Relaxed structures from a DFT study of the fcc Ir(111) / C2/m CuAl(010) junction

They can include metastable forms and reference structures, such as a clean host or a free molecule. Learned potentials proposed many of the starting structures, and made any amorphous part.

The stack (Al52Cu52Ir105), relaxed in r2SCAN under constraints:
209
Lattice="11.9129 0 0 -3.7826 11.2943 0 0 0 33" pbc="T T F"
Ir 10.305 0.13 6.5
Ir 5.587 0.668 6.5
Ir 0.868 1.206 6.5
Ir 8.063 1.744 6.5
Ir 3.344 2.282 6.5
Ir 10.539 2.82 6.5
Ir 5.821 3.357 6.5
Ir 1.102 3.895 6.5
Ir 8.297 4.433 6.5
Ir 3.578 4.971 6.5
Ir -1.14 5.509 6.5
Ir 6.055 6.047 6.5
Ir 1.336 6.584 6.5
Ir 8.531 7.122 6.5
Ir 3.812 7.66 6.5
Ir -0.906 8.198 6.5
Ir 6.288 8.736 6.5
Ir 1.57 9.274 6.5
Ir -3.148 9.811 6.5
Ir 4.046 10.349 6.5
Ir -0.672 10.887 6.5
Ir 8.739 0.32 8.719
Ir 4.021 0.857 8.719
Ir 11.215 1.395 8.719
Ir 6.497 1.933 8.719
Ir 1.779 2.471 8.719
Ir 8.973 3.009 8.719
Ir 4.255 3.546 8.719
Ir -0.464 4.084 8.719
Ir 6.731 4.622 8.719
Ir 2.013 5.16 8.719
Ir 9.207 5.698 8.719
Ir 4.489 6.236 8.719
Ir -0.23 6.773 8.719
Ir 6.965 7.311 8.719
Ir 2.247 7.849 8.719
Ir -2.472 8.387 8.719
Ir 4.723 8.925 8.719
Ir 0.004 9.463 8.719
Ir 7.199 10 8.719
Ir 2.48 10.538 8.719
Ir -2.238 11.076 8.719
Ir 7.178 0.506 10.915
Ir 2.455 1.05 10.906
Ir 9.653 1.587 10.92
Ir 4.938 2.121 10.906
Ir 0.208 2.667 10.917
Ir 7.412 3.199 10.912
Ir 2.684 3.745 10.912
Ir 9.881 4.279 10.929
Ir 5.169 4.817 10.912
Ir 0.443 5.351 10.929
Ir 7.642 5.889 10.916
Ir 2.918 6.426 10.921
Ir -1.798 6.966 10.916
Ir 5.397 7.505 10.909
Ir 0.677 8.037 10.921
Ir 7.873 8.579 10.912
Ir 3.155 9.113 10.92
Ir -1.567 9.655 10.913
Ir 5.633 10.191 10.918
Ir 0.916 10.725 10.923
Ir 8.105 11.267 10.919
Ir 10.326 0.168 13.141
Ir 5.623 0.69 13.123
Ir 0.882 1.241 13.115
Ir 8.093 1.767 13.128
Ir 3.359 2.323 13.094
Ir 5.844 3.389 13.11
Ir 1.12 3.927 13.147
Ir 8.322 4.464 13.142
Ir 3.6 5.006 13.131
Ir 6.082 6.084 13.124
Ir 8.547 7.16 13.13
Ir 3.821 7.694 13.128
Ir -0.891 8.234 13.133
Ir 6.307 8.774 13.132
Ir 1.587 9.302 13.142
Ir -3.128 9.843 13.137
Ir 4.072 10.374 13.141
Ir -0.65 10.916 13.12
Ir 10.553 2.865 13.152
Ir -1.115 5.542 13.152
Ir 1.352 6.609 13.152
Ir 4.043 0.901 15.296
Ir 6.539 1.982 15.306
Ir 1.822 2.462 15.311
Ir 4.292 3.55 15.314
Ir 6.702 4.661 15.35
Ir 4.531 6.272 15.329
Ir 6.975 7.35 15.33
Ir 4.757 8.917 15.35
Ir 8.746 0.355 15.398
Ir 11.244 1.441 15.372
Ir 8.972 3.033 15.394
Ir 9.189 5.751 15.394
Ir -0.232 6.828 15.396
Ir 2.277 7.858 15.389
Ir -2.466 8.403 15.351
Ir 0.002 9.486 15.38
Ir 7.201 10.021 15.396
Ir -2.255 11.114 15.372
Ir -0.449 4.138 15.473
Ir 2.067 5.161 15.454
Ir 2.514 10.536 15.451
Al 5.67 0.744 17.293
Al -0.719 11.037 17.293
Al 10.343 0.239 17.382
Cu 3.515 2.255 17.438
Al 10.554 2.893 17.412
Al 1.263 3.774 17.374
Al 8.156 4.469 17.365
Al 3.845 4.939 17.382
Al -1.274 5.762 17.437
Al 1.383 6.559 17.396
Al 1.517 9.224 17.405
Al -3.211 9.805 17.448
Al 4.131 10.269 17.415
Cu 0.924 1.302 17.513
Cu 5.891 3.309 17.519
Cu 6.092 6.149 17.535
Cu 8.434 7.253 17.543
Cu 3.888 7.601 17.512
Cu -1.004 8.394 17.546
Cu 8.09 1.772 17.576
Cu 6.287 8.822 17.566
Cu 4.348 0.157 19.359
Cu 4.13 3.478 19.47
Cu 8.456 5.721 19.514
Cu 0.084 6.24 19.545
Cu 2.344 7.51 19.545
Cu 8.112 0.33 19.606
Al 2.437 1.682 19.56
Cu 10.164 1.681 19.58
Al 6.105 1.871 19.618
Cu 0.42 2.972 19.56
Al 6.265 4.643 19.622
Cu 4.411 6.161 19.589
Al 6.76 7.486 19.564
Al -2.037 7.633 19.618
Cu 4.58 8.804 19.57
Cu 0.292 0.348 19.688
Cu 8.2 3.18 19.674
Al 2.181 4.944 19.75
Cu 0.301 8.83 19.68
Al -1.607 10.253 19.724
Al 10.363 4.278 19.839
Al 6.47 10.318 19.782
Al 2.461 10.008 19.875
Cu 4.247 1.793 21.533
Cu 2.18 3.142 21.63
Cu -1.507 6.094 21.638
Cu 8.317 7.399 21.622
Al 3.791 7.481 21.646
Cu 1.986 0.533 21.732
Cu 6.334 0.452 21.692
Al -0.285 1.808 21.672
Al 8.739 1.758 21.662
Cu 6.478 3.078 21.724
Al 0.336 4.608 21.702
Cu 6.079 6.173 21.662
Al 0.932 7.403 21.659
Cu -1.358 8.703 21.718
Cu 6.237 8.739 21.699
Al 8.355 10.016 21.739
Al 4.433 10.272 21.722
Al 4.282 4.441 21.774
Al 8.289 4.784 21.812
Al 0.416 10.491 21.793
Cu 0.37 0.423 23.72
Cu 7.973 0.504 23.72
Al 2.809 1.777 23.72
Al 5.692 1.788 23.72
Cu 10.207 1.783 23.72
Cu 0.528 3.061 23.72
Cu 8.132 3.142 23.72
Al 10.231 4.398 23.72
Al 6.283 4.606 23.72
Al 2.336 4.814 23.72
Cu 4.435 6.07 23.72
Cu 0.125 6.151 23.72
Al -2.156 7.435 23.72
Cu 2.359 7.43 23.72
Al 6.874 7.425 23.72
Cu 4.593 8.708 23.72
Cu 0.284 8.79 23.72
Al 2.383 10.045 23.72
Al -1.565 10.253 23.72
Al 6.401 10.462 23.72
Cu 6.326 0.423 25.752
Cu 2.017 0.504 25.752
Al -0.264 1.788 25.752
Cu 4.251 1.783 25.752
Al 8.766 1.777 25.752
Cu 2.175 3.142 25.752
Cu 6.485 3.061 25.752
Al 4.274 4.398 25.752
Al 0.327 4.606 25.752
Al 8.292 4.814 25.752
Cu -1.522 6.07 25.752
Cu 6.082 6.151 25.752
Al 0.918 7.425 25.752
Al 3.801 7.435 25.752
Cu 8.316 7.43 25.752
Cu -1.363 8.708 25.752
Cu 6.24 8.79 25.752
Al 8.34 10.045 25.752
Al 4.392 10.253 25.752
Al 0.444 10.462 25.752

The stack (Al51Cu51Ir105), relaxed in r2SCAN under constraints:
207
Lattice="11.9129 0 0 -3.7826 11.2943 0 0 0 33" pbc="T T F"
Ir 10.305 0.13 6.5
Ir 5.587 0.668 6.5
Ir 0.868 1.206 6.5
Ir 8.063 1.744 6.5
Ir 3.344 2.282 6.5
Ir 10.539 2.82 6.5
Ir 5.821 3.357 6.5
Ir 1.102 3.895 6.5
Ir 8.297 4.433 6.5
Ir 3.578 4.971 6.5
Ir -1.14 5.509 6.5
Ir 6.055 6.047 6.5
Ir 1.336 6.584 6.5
Ir 8.531 7.122 6.5
Ir 3.812 7.66 6.5
Ir -0.906 8.198 6.5
Ir 6.288 8.736 6.5
Ir 1.57 9.274 6.5
Ir -3.148 9.811 6.5
Ir 4.046 10.349 6.5
Ir -0.672 10.887 6.5
Ir 8.739 0.32 8.719
Ir 4.021 0.857 8.719
Ir 11.215 1.395 8.719
Ir 6.497 1.933 8.719
Ir 1.779 2.471 8.719
Ir 8.973 3.009 8.719
Ir 4.255 3.546 8.719
Ir -0.464 4.084 8.719
Ir 6.731 4.622 8.719
Ir 2.013 5.16 8.719
Ir 9.207 5.698 8.719
Ir 4.489 6.236 8.719
Ir -0.23 6.773 8.719
Ir 6.965 7.311 8.719
Ir 2.247 7.849 8.719
Ir -2.472 8.387 8.719
Ir 4.723 8.925 8.719
Ir 0.004 9.463 8.719
Ir 7.199 10 8.719
Ir 2.48 10.538 8.719
Ir -2.238 11.076 8.719
Ir 7.172 0.505 10.918
Ir 2.452 1.05 10.908
Ir 9.643 1.592 10.919
Ir 4.929 2.122 10.915
Ir 0.21 2.666 10.911
Ir 7.411 3.198 10.918
Ir 2.694 3.736 10.91
Ir 9.883 4.277 10.932
Ir 5.174 4.812 10.909
Ir 0.446 5.354 10.923
Ir 7.645 5.886 10.917
Ir 2.921 6.428 10.921
Ir -1.8 6.963 10.924
Ir 5.397 7.502 10.915
Ir 0.678 8.037 10.926
Ir 7.875 8.58 10.916
Ir 3.151 9.112 10.928
Ir -1.567 9.656 10.912
Ir 5.624 10.192 10.914
Ir 0.91 10.725 10.913
Ir 8.104 11.27 10.911
Ir 10.315 0.175 13.117
Ir 5.607 0.694 13.124
Ir 0.881 1.247 13.116
Ir 8.082 1.775 13.142
Ir 3.365 2.309 13.132
Ir 10.558 2.86 13.144
Ir 5.856 3.382 13.121
Ir 1.128 3.93 13.119
Ir 3.605 5.005 13.11
Ir 6.09 6.077 13.123
Ir 8.547 7.158 13.145
Ir 3.828 7.693 13.147
Ir -0.886 8.226 13.129
Ir 6.312 8.766 13.118
Ir -3.135 9.852 13.131
Ir 4.053 10.375 13.138
Ir -0.652 10.917 13.113
Ir 8.324 4.465 13.156
Ir -1.121 5.549 13.154
Ir 1.36 6.618 13.16
Ir 1.587 9.297 13.151
Ir 4.035 0.858 15.348
Ir 11.249 1.407 15.349
Ir 6.491 1.949 15.335
Ir 1.791 2.502 15.34
Ir 4.301 3.566 15.326
Ir 6.736 4.64 15.348
Ir 2.078 5.148 15.319
Ir 4.533 6.217 15.334
Ir -0.041 9.505 15.348
Ir 7.162 10.054 15.32
Ir -2.219 11.149 15.319
Ir 8.757 0.34 15.375
Ir -0.407 4.133 15.371
Ir -0.216 6.844 15.417
Ir 6.945 7.349 15.361
Ir -2.472 8.434 15.361
Ir 4.76 8.939 15.371
Ir 2.466 10.572 15.379
Ir 9.001 3.036 15.454
Ir 9.216 5.75 15.454
Ir 2.274 7.871 15.516
Al -3.273 10.06 17.296
Al 8.041 1.735 17.396
Al 3.467 2.3 17.373
Al 10.767 2.888 17.371
Al 8.289 4.471 17.417
Al -1.039 5.638 17.402
Al 1.526 6.438 17.382
Al 8.457 7.254 17.427
Al 4.055 7.547 17.379
Al 1.34 9.359 17.391
Al 4.056 10.323 17.378
Cu 5.527 0.617 17.519
Cu 5.958 3.211 17.526
Cu 1.323 3.926 17.502
Cu 3.919 4.834 17.518
Cu 6.316 8.872 17.532
Cu -0.852 11.041 17.549
Cu 10.255 0.296 17.574
Cu 0.847 1.342 17.571
Cu 6.18 5.992 17.554
Cu -1.184 8.463 17.587
Cu 8.433 0.262 19.518
Cu 10.186 4.439 19.495
Cu 0.494 5.77 19.527
Cu 4.183 6.29 19.507
Cu 4.517 8.917 19.529
Cu 2.439 10.303 19.486
Al 2.172 1.632 19.649
Cu 0.354 3.135 19.637
Cu 8.024 3.179 19.57
Al 2.656 4.354 19.555
Al 5.817 4.497 19.559
Cu 8.147 5.828 19.584
Al 6.423 7.439 19.583
Cu 0.159 8.988 19.597
Al -2.036 10.154 19.615
Al 6.97 10.191 19.569
Cu 4.12 0.293 19.654
Al 6.152 1.615 19.668
Al -1.652 7.132 19.709
Al 2.26 7.754 19.727
Al 10.259 1.839 19.76
Cu 10.061 0.229 21.645
Al 8.194 1.713 21.645
Cu 6.352 3.214 21.644
Al 8.796 4.511 21.62
Al -0.252 4.567 21.611
Cu 4.277 4.588 21.584
Cu 6.515 5.822 21.625
Cu 2.216 5.911 21.574
Al 0.353 7.35 21.635
Cu 6.147 8.937 21.618
Al 0.998 10.174 21.627
Al 3.858 10.231 21.597
Cu 8.374 10.179 21.616
Cu 2.48 0.143 21.65
Al 0.273 1.487 21.707
Al 4.223 1.975 21.65
Cu 2.036 3.287 21.667
Al 8.324 7.555 21.66
Cu -1.478 8.82 21.656
Al 4.327 7.221 21.768
Cu 8.417 0.187 23.67
Cu 4.107 0.268 23.67
Al 6.207 1.524 23.67
Al 2.259 1.732 23.67
Al 10.224 1.94 23.67
Cu 0.411 3.196 23.67
Cu 8.014 3.277 23.67
Al 2.85 4.55 23.67
Al 5.733 4.561 23.67
Cu 10.248 4.555 23.67
Cu 0.569 5.834 23.67
Cu 8.172 5.915 23.67
Al -1.641 7.171 23.67
Al 6.324 7.379 23.67
Al 2.376 7.587 23.67
Cu 4.476 8.843 23.67
Cu 0.166 8.924 23.67
Al -2.115 10.208 23.67
Cu 2.4 10.202 23.67
Al 6.915 10.197 23.67
Cu 2.46 0.187 25.702
Cu 10.064 0.268 25.702
Al 0.25 1.524 25.702
Al 8.215 1.732 25.702
Al 4.268 1.94 25.702
Cu 6.367 3.196 25.702
Cu 2.058 3.277 25.702
Al -0.224 4.561 25.702
Cu 4.291 4.555 25.702
Al 8.807 4.55 25.702
Cu 6.525 5.834 25.702
Cu 2.216 5.915 25.702
Al 4.315 7.171 25.702
Al 0.368 7.379 25.702
Al 8.333 7.587 25.702
Cu -1.481 8.843 25.702
Cu 6.123 8.924 25.702
Al 0.959 10.197 25.702
Al 3.842 10.208 25.702
Cu 8.357 10.202 25.702

The stack (Al52Cu52Ir105), relaxed in r2SCAN under constraints:
209
Lattice="11.9129 0 0 -3.7826 11.2943 0 0 0 33" pbc="T T F"
Ir 10.305 0.13 6.5
Ir 5.587 0.668 6.5
Ir 0.868 1.206 6.5
Ir 8.063 1.744 6.5
Ir 3.344 2.282 6.5
Ir 10.539 2.82 6.5
Ir 5.821 3.357 6.5
Ir 1.102 3.895 6.5
Ir 8.297 4.433 6.5
Ir 3.578 4.971 6.5
Ir -1.14 5.509 6.5
Ir 6.055 6.047 6.5
Ir 1.336 6.584 6.5
Ir 8.531 7.122 6.5
Ir 3.812 7.66 6.5
Ir -0.906 8.198 6.5
Ir 6.288 8.736 6.5
Ir 1.57 9.274 6.5
Ir -3.148 9.811 6.5
Ir 4.046 10.349 6.5
Ir -0.672 10.887 6.5
Ir 8.739 0.32 8.719
Ir 4.021 0.857 8.719
Ir 11.215 1.395 8.719
Ir 6.497 1.933 8.719
Ir 1.779 2.471 8.719
Ir 8.973 3.009 8.719
Ir 4.255 3.546 8.719
Ir -0.464 4.084 8.719
Ir 6.731 4.622 8.719
Ir 2.013 5.16 8.719
Ir 9.207 5.698 8.719
Ir 4.489 6.236 8.719
Ir -0.23 6.773 8.719
Ir 6.965 7.311 8.719
Ir 2.247 7.849 8.719
Ir -2.472 8.387 8.719
Ir 4.723 8.925 8.719
Ir 0.004 9.463 8.719
Ir 7.199 10 8.719
Ir 2.48 10.538 8.719
Ir -2.238 11.076 8.719
Ir 7.17 0.516 10.911
Ir 2.453 1.052 10.923
Ir 9.654 1.591 10.913
Ir 4.928 2.128 10.924
Ir 0.216 2.661 10.924
Ir 7.407 3.202 10.92
Ir 2.688 3.74 10.916
Ir 9.886 4.277 10.915
Ir 5.164 4.816 10.923
Ir 0.448 5.349 10.908
Ir 7.639 5.89 10.922
Ir 2.922 6.424 10.911
Ir -1.796 6.966 10.922
Ir 5.399 7.499 10.925
Ir 0.679 8.036 10.912
Ir 7.877 8.574 10.926
Ir 3.157 9.115 10.907
Ir -1.563 9.651 10.918
Ir 5.64 10.189 10.908
Ir 0.911 10.73 10.907
Ir 8.115 11.265 10.915
Ir 10.337 0.164 13.114
Ir 5.6 0.71 13.125
Ir 0.886 1.238 13.145
Ir 8.093 1.775 13.12
Ir 3.37 2.321 13.14
Ir 10.57 2.854 13.141
Ir 5.843 3.399 13.141
Ir 1.127 3.927 13.135
Ir 8.313 4.469 13.133
Ir 3.601 5.001 13.143
Ir -1.124 5.549 13.127
Ir 1.36 6.61 13.122
Ir 3.833 7.688 13.124
Ir -0.887 8.236 13.146
Ir 6.321 8.758 13.134
Ir 1.587 9.304 13.107
Ir -3.126 9.835 13.14
Ir 4.066 10.384 13.097
Ir -0.66 10.921 13.124
Ir 6.074 6.082 13.156
Ir 8.554 7.151 13.155
Ir 8.778 0.304 15.293
Ir 2.027 5.197 15.336
Ir 9.253 5.69 15.348
Ir -0.192 6.781 15.349
Ir 2.218 7.887 15.344
Ir 4.713 8.952 15.331
Ir 0.041 9.531 15.339
Ir 7.212 10.037 15.349
Ir 2.507 10.542 15.288
Ir 3.997 0.903 15.357
Ir 11.21 1.423 15.415
Ir 6.523 1.963 15.379
Ir 1.781 2.528 15.404
Ir 9.008 3.036 15.356
Ir 4.267 3.603 15.43
Ir -0.427 4.138 15.358
Ir 6.773 4.652 15.417
Ir 4.478 6.272 15.379
Ir -2.21 11.101 15.374
Ir 6.99 7.334 15.479
Ir -2.435 8.402 15.493
Al 5.564 0.63 17.256
Al 8.174 1.638 17.285
Al 0.858 1.224 17.378
Al 3.276 2.489 17.445
Al 5.917 3.394 17.41
Al 6.017 6.065 17.419
Al 8.678 6.984 17.435
Al 3.627 7.77 17.395
Al -0.706 8.269 17.366
Al 6.189 8.847 17.36
Al -3.131 9.861 17.402
Cu 4.022 10.378 17.408
Cu 10.289 0.075 17.516
Al 10.638 2.931 17.454
Cu 8.456 4.324 17.542
Cu 3.526 5.156 17.539
Cu 1.324 6.638 17.542
Cu 1.582 9.421 17.517
Cu 1.103 3.968 17.57
Cu -1.04 5.523 17.556
Cu -0.634 11.028 17.573
Cu 6.725 1.531 19.318
Cu -1.076 7.115 19.52
Cu 3.21 9.366 19.501
Cu 6.917 9.834 19.541
Al 4.851 11.21 19.543
Cu 3.032 1.206 19.632
Cu 10.81 1.21 19.638
Cu 2.746 4.067 19.605
Cu 7.032 4.12 19.641
Al 0.591 5.334 19.573
Al 9.338 5.288 19.611
Cu 4.986 5.416 19.623
Cu 2.911 6.68 19.625
Cu 7.245 6.743 19.556
Al 1.285 10.984 19.616
Cu -2.823 11.15 19.559
Al 8.93 2.651 19.677
Al 1.089 8.209 19.654
Cu -0.836 9.672 19.662
Al 0.882 2.504 19.769
Al 5.115 7.922 19.791
Al 4.863 2.941 19.917
Al 8.937 8.588 19.88
Cu 3.085 11.096 21.538
Cu -0.984 5.457 21.615
Cu 5.141 9.738 21.627
Cu 4.787 1.137 21.678
Cu 9.123 1.056 21.714
Al 2.894 2.584 21.73
Al 10.893 2.839 21.725
Cu 1.09 4.106 21.703
Cu 8.697 4.164 21.707
Al 3.542 5.379 21.67
Al 6.42 5.482 21.666
Cu 1.257 6.672 21.671
Cu 8.848 6.783 21.662
Al 7 8.278 21.71
Cu 0.853 9.81 21.725
Al -1.415 11.098 21.663
Al 7.609 11.067 21.657
Al 6.918 2.391 21.793
Al -0.934 8.072 21.823
Al 3.038 8.437 21.799
Cu 3.143 1.073 23.721
Cu 10.746 1.154 23.721
Al 0.933 2.409 23.721
Al 8.898 2.618 23.721
Al 4.95 2.826 23.721
Cu 7.049 4.082 23.721
Cu 2.74 4.163 23.721
Al 0.459 5.447 23.721
Cu 4.974 5.441 23.721
Al 9.489 5.436 23.721
Cu 7.208 6.72 23.721
Cu 2.898 6.801 23.721
Al 4.998 8.057 23.721
Al 1.05 8.265 23.721
Al 9.015 8.473 23.721
Cu -0.798 9.729 23.721
Cu 6.805 9.81 23.721
Cu -2.874 11.088 23.721
Al 1.641 11.083 23.721
Al 4.524 11.094 23.721
Cu 9.099 1.073 25.754
Cu 4.79 1.154 25.754
Al 6.889 2.409 25.754
Al 2.941 2.618 25.754
Al 10.907 2.826 25.754
Cu 1.093 4.082 25.754
Cu 8.696 4.163 25.754
Cu -0.983 5.441 25.754
Al 3.532 5.436 25.754
Al 6.415 5.447 25.754
Cu 1.251 6.72 25.754
Cu 8.855 6.801 25.754
Al -0.959 8.057 25.754
Al 7.006 8.265 25.754
Al 3.059 8.473 25.754
Cu 5.158 9.729 25.754
Cu 0.849 9.81 25.754
Al -1.433 11.094 25.754
Cu 3.083 11.088 25.754
Al 7.598 11.083 25.754

The stack (Al51Cu51Ir105), relaxed in r2SCAN under constraints:
207
Lattice="11.9129 0 0 -3.7826 11.2943 0 0 0 33" pbc="T T F"
Ir 10.305 0.13 6.5
Ir 5.587 0.668 6.5
Ir 0.868 1.206 6.5
Ir 8.063 1.744 6.5
Ir 3.344 2.282 6.5
Ir 10.539 2.82 6.5
Ir 5.821 3.357 6.5
Ir 1.102 3.895 6.5
Ir 8.297 4.433 6.5
Ir 3.578 4.971 6.5
Ir -1.14 5.509 6.5
Ir 6.055 6.047 6.5
Ir 1.336 6.584 6.5
Ir 8.531 7.122 6.5
Ir 3.812 7.66 6.5
Ir -0.906 8.198 6.5
Ir 6.288 8.736 6.5
Ir 1.57 9.274 6.5
Ir -3.148 9.811 6.5
Ir 4.046 10.349 6.5
Ir -0.672 10.887 6.5
Ir 8.739 0.32 8.719
Ir 4.021 0.857 8.719
Ir 11.215 1.395 8.719
Ir 6.497 1.933 8.719
Ir 1.779 2.471 8.719
Ir 8.973 3.009 8.719
Ir 4.255 3.546 8.719
Ir -0.464 4.084 8.719
Ir 6.731 4.622 8.719
Ir 2.013 5.16 8.719
Ir 9.207 5.698 8.719
Ir 4.489 6.236 8.719
Ir -0.23 6.773 8.719
Ir 6.965 7.311 8.719
Ir 2.247 7.849 8.719
Ir -2.472 8.387 8.719
Ir 4.723 8.925 8.719
Ir 0.004 9.463 8.719
Ir 7.199 10 8.719
Ir 2.48 10.538 8.719
Ir -2.238 11.076 8.719
Ir 7.178 0.512 10.911
Ir 2.453 1.05 10.915
Ir 9.656 1.586 10.915
Ir 4.934 2.126 10.911
Ir 0.21 2.661 10.921
Ir 7.412 3.2 10.906
Ir 2.684 3.737 10.923
Ir 9.889 4.274 10.913
Ir 5.158 4.812 10.927
Ir 0.447 5.349 10.915
Ir 7.633 5.893 10.913
Ir 2.918 6.421 10.925
Ir -1.796 6.969 10.911
Ir 5.394 7.5 10.924
Ir 0.679 8.038 10.914
Ir 7.868 8.585 10.912
Ir 3.156 9.11 10.914
Ir -1.565 9.66 10.915
Ir 5.635 10.193 10.917
Ir 0.915 10.732 10.912
Ir 8.106 11.271 10.914
Ir 10.336 0.168 13.15
Ir 5.619 0.698 13.141
Ir 0.89 1.241 13.129
Ir 8.096 1.777 13.12
Ir 3.375 2.312 13.121
Ir 5.866 3.388 13.131
Ir 1.12 3.923 13.148
Ir 8.333 4.472 13.11
Ir -1.121 5.556 13.133
Ir 1.352 6.615 13.145
Ir 8.539 7.165 13.102
Ir 3.822 7.679 13.141
Ir -0.894 8.24 13.132
Ir 6.3 8.764 13.149
Ir 1.591 9.31 13.119
Ir -3.125 9.859 13.133
Ir 4.077 10.373 13.114
Ir -0.636 10.918 13.138
Ir 10.56 2.862 13.158
Ir 3.59 4.996 13.165
Ir 6.066 6.078 13.153
Ir 8.754 0.348 15.344
Ir 4.069 0.888 15.336
Ir 6.548 1.949 15.318
Ir 6.782 4.648 15.343
Ir 9.207 5.76 15.327
Ir -0.233 6.827 15.324
Ir 6.985 7.349 15.346
Ir 2.239 7.885 15.341
Ir -2.479 8.423 15.322
Ir 2.517 10.551 15.339
Ir 1.815 2.499 15.36
Ir 8.987 3.053 15.377
Ir 4.315 3.548 15.365
Ir -0.474 4.159 15.387
Ir 1.996 5.183 15.448
Ir 4.729 8.944 15.376
Ir 0.018 9.504 15.385
Ir 7.219 10.038 15.388
Ir -2.194 11.111 15.378
Ir 11.237 1.451 15.473
Ir 4.488 6.244 15.467
Al 0.122 0.073 17.388
Al 9.579 1.644 17.402
Al 0.32 2.873 17.383
Al 2.901 3.604 17.387
Al 9.724 4.491 17.449
Al 5.353 4.712 17.39
Al 2.683 6.496 17.422
Al 5.395 7.472 17.415
Al -1.607 9.597 17.403
Al 5.602 10.156 17.407
Al 1.093 10.704 17.425
Cu 7.3 0.335 17.515
Cu 2.629 1.046 17.487
Cu 5.19 1.968 17.491
Cu 7.465 3.147 17.532
Cu 7.591 5.983 17.514
Cu -2.051 7.092 17.501
Cu 0.508 8.077 17.525
Cu 3.101 9.032 17.508
Cu 0.126 5.544 17.553
Cu 7.779 8.699 17.558
Cu 9.279 0.314 19.526
Al 3.947 1.428 19.546
Cu -0.453 1.567 19.465
Al 7.074 1.63 19.536
Cu 1.785 2.847 19.494
Cu 9.418 2.973 19.55
Cu 5.427 3.402 19.522
Al 8.272 7.309 19.542
Cu 3.717 7.419 19.527
Cu 5.915 8.65 19.548
Cu 1.627 0.195 19.579
Al 7.673 4.561 19.588
Cu 5.793 6.036 19.563
Cu 1.414 6.118 19.609
Al -0.785 7.257 19.55
Al -0.36 4.233 19.693
Al 3.523 4.889 19.741
Cu 1.633 8.678 19.652
Al -0.274 10.045 19.684
Al 3.645 10.01 19.697
Al 7.714 10.245 19.737
Cu 3.486 3.015 21.546
Cu 7.627 0.329 21.627
Al 10.066 1.626 21.601
Al 1.021 1.663 21.591
Cu 5.549 1.688 21.574
Cu 7.787 2.934 21.608
Al 1.623 4.454 21.626
Cu -0.211 5.93 21.636
Cu 7.422 6.057 21.606
Cu -2.265 7.289 21.608
Al 2.272 7.274 21.635
Al 5.126 7.342 21.611
Cu -0.028 8.519 21.631
Cu 7.549 8.632 21.633
Al 5.689 10.127 21.638
Cu 3.3 0.392 21.661
Al 9.593 4.673 21.652
Al -2.241 9.88 21.688
Al 1.722 10.365 21.668
Al 5.599 4.336 21.764
Cu 1.681 0.302 23.661
Cu 9.284 0.383 23.661
Cu -0.395 1.661 23.661
Al 4.12 1.656 23.661
Al 7.003 1.666 23.661
Cu 1.839 2.94 23.661
Cu 9.443 3.021 23.661
Al -0.371 4.277 23.661
Al 7.594 4.485 23.661
Al 3.647 4.693 23.661
Cu 5.746 5.949 23.661
Cu 1.437 6.03 23.661
Al -0.845 7.314 23.661
Cu 3.67 7.308 23.661
Al 8.186 7.303 23.661
Cu 5.904 8.587 23.661
Cu 1.595 8.668 23.661
Al 3.694 9.924 23.661
Al -0.253 10.132 23.661
Al 7.712 10.34 23.661
Cu 7.637 0.302 25.693
Cu 3.328 0.383 25.693
Al 1.047 1.666 25.693
Cu 5.562 1.661 25.693
Al 10.077 1.656 25.693
Cu 7.796 2.94 25.693
Cu 3.486 3.021 25.693
Al 5.586 4.277 25.693
Al 1.638 4.485 25.693
Al 9.603 4.693 25.693
Cu -0.21 5.949 25.693
Cu 7.393 6.03 25.693
Cu -2.286 7.308 25.693
Al 2.229 7.303 25.693
Al 5.112 7.314 25.693
Cu -0.052 8.587 25.693
Cu 7.551 8.668 25.693
Al -2.262 9.924 25.693
Al 5.703 10.132 25.693
Al 1.755 10.34 25.693
